Orthorhombic MgInH5 from first principles

This crystal was built from MgAuF5 (P-1; itself a constructed crystal) by replacing Au by In, then replacing F by H.

Method
The geometry is from HSE06 (VASP, 520 eV cutoff) under symmetry constraints. Single-point runs followed with RPA@r2SCAN (VASP). Values from r2SCAN (VASP) follow a separate relaxation.

Computing times, on virtual CPUs of a shared Intel Xeon server
Method | k-points | One run
HSE06 (VASP) | 4×4×4 | 7.1 min on 1 CPU
r2SCAN (VASP) | 9×9×9 | 5.3 min on 1 CPU
MS0 (VASP) | 9×9×9 | 3.4 min on 2 CPUs
RPA@r2SCAN (VASP) | n/a | 43 min on 8 CPUs
HSE06+BSE (VASP) | 9×9×9 | 57 min on 16 CPUs
One run is the wall time to compute the 7-atom cell from scratch, at fixed geometry with those k-points, plus any analysis of its bands, orbitals and charges, which differs between methods. Semilocal runs correct the energies, forces and stresses of HSE06 (VASP) for a coarse k-mesh, and a single run's time leaves them out. The time of a method with +BSE in its name includes its semilocal bands and screening, but not the run whose gap it borrows. The RPA's time for a cell covers about twenty starts of its program, on the primitive cell and several k-meshes, which count as one run.

A machine-learned potential finds that this structure, once disturbed, distorts and gains at least 68 meV per atom. The RPA's numerical error is about 5 meV per atom in a crystal with a clear gap and 15 in one without, or at times three times that, so it doesn't resolve smaller differences. Optical values are for the mean permittivity over polarisations, from direct transitions, broadened by 0.1 eV or more, and lack excitons, local fields and phonons. They have a k-mesh of their own (14×14×14), which can leave them a few per cent off. For HSE06 they come from its own bands, often on a coarser mesh. The onset of absorption is not the band gap. In tests on known crystals, it was typically 23% too low in PBEsol and 8% too low in r2SCAN, but 9% too high with the hybrid HSE06. The HSE06 k-mesh is coarse, which can put its gap about 0.1 eV off.

Structure
data_MgInH5
_symmetry_space_group_name_H-M 'Immm'
_symmetry_Int_Tables_number 71
_cell_length_a 3.497
_cell_length_b 6.386
_cell_length_c 7.619
_cell_angle_alpha 90
_cell_angle_beta 90
_cell_angle_gamma 90
loop_
_atom_site_label
_atom_site_fract_x
_atom_site_fract_y
_atom_site_fract_z
H1 0.5 0 0
H2 0 0 0.2701
H3 0 0.3104 0
Mg1 0 0 0
In1 0 0 0.5

Properties
Property | HSE06 | r2SCAN | RPA@r2SCAN
Band gap (eV) | 2.11 | 1.64 | n/a
Formation energy (eV/atom) | 0.156 | 0.113 | 0.162
Volume per atom (Å³) | 12.15 | 11.98 | n/a
Onset of strong absorption (10 per μm), in eV | 4.25 | 3.65 | n/a

In HSE06 the gap is indirect; the valence edge is mainly H s. Local-orbital PBEsol in the program SIESTA disagrees on the band gap, giving 0.91 eV. PBEsol in the program GPAW disagrees on the band gap, giving 0.96 eV. Excitons were added by the Bethe-Salpeter equation (HSE06+BSE, in VASP), on r2SCAN bands moved rigidly to the gap of HSE06. In tests, such excitons' binding energies lay 10 to 90% above those of published calculations. The ions are held still. In a polar crystal their screening weakens the real binding, at times severalfold if it is well under 1 eV. The equation's k-mesh and limited bands can put its refractive index 5% off, or 10% near the absorption edge. HSE06's gap is often 1 to 3 eV too narrow in a wide-gap crystal, and about 1 eV in a thin film, which puts the excitons too low by as much, and an index up to 15% too high. In HSE06+BSE, the lowest direct exciton's binding energy is 0.58 eV and the mean refractive index at 589 nm is 2.41. The binding energy counts from the smallest direct gap, and that exciton is dark or weak.

Stability
At 0 K, PBEsol in the program VASP finds it unstable, with imaginary vibration at the zone centre (down to 218i cm⁻¹). In HSE06 it is unstable against its elements.